Relaxed structures: P63/mmc K3P(0001) on Fd-3m Ge(100)

3 cells of K3P(0001) on 5 of Ge(100), with [11-20] along [001]; the film is strained by +0.3% and −3.5% in the plane and +1.1% along its normal. The learned potential PET-MAD placed the film on the substrate, for up to three pairs of terminations. DFT then relaxed up to 6 Å on each side of the interface, with the rest of the substrate held and the rest of the film rigid, and the same atoms of each slab alone.

The interface (80 Ge, 10 H, 45 K and 15 P atoms), relaxed in r2SCAN+rVV10:
150
Lattice="4.0008 4.0008 0 -12.0024 8.0016 0 0 0 60.48" pbc="T T F"
H -2.807 2.016 6.538
H -1.188 2.007 6.543
H 1.194 2.016 6.538
H -6.807 6.016 6.538
H -5.189 6.008 6.543
H -2.807 6.016 6.538
H -1.188 6.008 6.543
H -9.19 10.009 6.543
H -6.807 10.017 6.538
H -5.189 10.009 6.543
Ge 0.005 2.009 7.483
Ge -7.996 6.01 7.483
Ge -3.996 6.01 7.483
Ge 0.005 6.01 7.483
Ge -7.996 10.011 7.483
Ge 0.003 0.008 8.86
Ge -3.997 4.009 8.86
Ge 0.003 4.009 8.86
Ge -7.998 8.01 8.86
Ge -3.997 8.01 8.86
Ge -5.998 4.005 10.269
Ge -1.997 4.005 10.269
Ge 2.004 4.005 10.269
Ge -9.999 8.006 10.269
Ge -5.998 8.006 10.269
Ge -1.999 2.005 11.69
Ge 2.001 2.005 11.69
Ge -6 6.005 11.69
Ge -1.999 6.005 11.69
Ge -6 10.006 11.69
Ge 0 2 13.107
Ge -8.002 6.001 13.107
Ge -4.001 6.001 13.107
Ge 0 6.001 13.107
Ge -8.002 10.002 13.107
Ge 0 0 14.521
Ge -4.001 4.001 14.521
Ge 0 4.001 14.521
Ge -8.002 8.002 14.521
Ge -4.001 8.002 14.521
Ge -6.001 4.001 15.936
Ge -2 4.001 15.936
Ge 2 4.001 15.936
Ge -10.002 8.002 15.936
Ge -6.001 8.002 15.936
Ge -2 2 17.35
Ge 2 2 17.35
Ge -6.001 6.001 17.35
Ge -2 6.001 17.35
Ge -6.001 10.002 17.35
Ge 0 2 18.765
Ge -8.002 6.001 18.765
Ge -4.001 6.001 18.765
Ge 0 6.001 18.765
Ge -8.002 10.002 18.765
Ge 0 0 20.179
Ge -4.001 4.001 20.179
Ge 0 4.001 20.179
Ge -8.002 8.002 20.179
Ge -4.001 8.002 20.179
Ge -6.001 4.001 21.594
Ge -2 4.001 21.594
Ge 2 4.001 21.594
Ge -10.002 8.002 21.594
Ge -6.001 8.002 21.594
Ge -2 2 23.008
Ge 2 2 23.008
Ge -6.001 6.001 23.008
Ge -2 6.001 23.008
Ge -6.001 10.002 23.008
Ge -3.998 5.998 24.375
Ge 0.012 6.027 24.382
Ge -8 9.991 24.428
Ge 0.021 1.925 24.47
Ge -8.025 6.069 24.475
Ge 0.101 4.025 25.73
Ge -3.985 4.033 25.808
Ge -4.15 7.971 25.772
Ge -8.017 8.086 25.967
Ge -7.944 11.892 25.963
Ge -1.843 3.992 27.144
Ge -6.09 4.105 27.071
Ge 1.978 4.027 27.307
Ge -6.016 7.881 27.4
Ge -9.958 7.934 27.514
Ge -2.74 6.05 28.145
Ge -1.491 2.033 28.686
Ge 1.133 2.099 28.817
Ge -6.486 5.862 28.809
Ge -5.11 9.706 28.909
K -4.142 3.661 29.432
K -7.955 11.353 29.836
K -0.535 4.616 30.307
K -8.195 8.268 30.404
K -3.524 7.041 31.112
P 1.409 2.261 31.241
P -5.517 9.542 31.261
K -1.787 1.585 32.021
P -4.158 3.653 32.377
K -6.422 6.051 32.641
K -7.292 11.412 33.104
K -1.487 5.096 33.728
K 1.144 2.616 35.318
K -4.191 3.95 35.318
K -5.524 9.284 35.318
K -1.968 1.727 37.018
P -1.066 4.828 37.018
P -6.401 6.161 37.018
K -3.301 7.061 37.018
K -8.636 8.395 37.018
P -7.734 11.496 37.018
K 1.143 2.617 38.719
K -4.191 3.95 38.719
K -5.525 9.285 38.719
K -1.082 4.841 40.355
K -6.416 6.175 40.355
K -7.75 11.509 40.355
K -1.972 1.73 42.055
P 1.128 2.631 42.056
P -4.207 3.965 42.056
K -3.305 7.065 42.055
K -8.64 8.398 42.055
P -5.54 9.3 42.056
K -1.082 4.841 43.755
K -6.416 6.175 43.755
K -7.75 11.509 43.755
K 1.144 2.616 45.392
K -4.191 3.95 45.392
K -5.524 9.284 45.392
K -1.968 1.727 47.093
P -1.066 4.828 47.092
P -6.401 6.161 47.092
K -3.301 7.061 47.093
K -8.636 8.395 47.093
P -7.734 11.496 47.092
K 1.143 2.617 48.793
K -4.191 3.95 48.793
K -5.525 9.285 48.793
K -1.103 4.866 50.442
K -6.438 6.199 50.442
K -7.771 11.534 50.442
P 1.072 2.682 52.148
P -4.263 4.015 52.148
P -5.596 9.35 52.148
K -2.006 1.768 52.166
K -3.34 7.103 52.166
K -8.674 8.436 52.166
K -1.071 4.83 53.937
K -6.406 6.164 53.937
K -7.739 11.498 53.937

The strained slab of P63/mmc K3P(0001) alone (45 K and 15 P atoms), relaxed in r2SCAN+rVV10:
60
Lattice="4.0008 4.0008 0 -12.0024 8.0016 0 0 0 38.4" pbc="T T F"
K -1.017 4.808 7.388
K -6.355 6.138 7.39
K -7.68 11.459 7.386
K -1.958 1.745 9.072
P 1.127 2.659 9.13
P -4.209 3.99 9.128
K -3.295 7.077 9.087
K -8.631 8.41 9.102
P -5.544 9.323 9.13
K -1.062 4.846 10.818
K -6.397 6.177 10.819
K -7.74 11.521 10.817
K 1.184 2.597 12.463
K -4.151 3.93 12.463
K -5.484 9.265 12.463
K -1.927 1.707 14.163
P -1.026 4.808 14.163
P -6.36 6.141 14.163
K -3.261 7.042 14.163
K -8.595 8.375 14.163
P -7.694 11.476 14.163
K 1.184 2.597 15.864
K -4.151 3.93 15.864
K -5.485 9.265 15.864
K -1.041 4.822 17.5
K -6.376 6.155 17.5
K -7.709 11.489 17.5
K -1.931 1.71 19.2
P 1.168 2.612 19.201
P -4.166 3.945 19.201
K -3.265 7.045 19.2
K -8.6 8.378 19.2
P -5.5 9.28 19.201
K -1.042 4.822 20.901
K -6.376 6.155 20.901
K -7.71 11.489 20.901
K 1.184 2.597 22.537
K -4.151 3.93 22.537
K -5.484 9.265 22.537
K -1.927 1.707 24.238
P -1.026 4.808 24.237
P -6.36 6.141 24.237
K -3.261 7.042 24.238
K -8.595 8.375 24.238
P -7.694 11.476 24.237
K 1.184 2.597 25.938
K -4.151 3.93 25.938
K -5.485 9.265 25.938
K -1.063 4.846 27.587
K -6.398 6.179 27.587
K -7.731 11.514 27.587
K -1.966 1.748 29.311
P 1.112 2.662 29.293
P -4.223 3.996 29.293
K -3.3 7.083 29.311
K -8.634 8.416 29.311
P -5.556 9.33 29.293
K -1.031 4.811 31.082
K -6.365 6.144 31.082
K -7.699 11.479 31.082
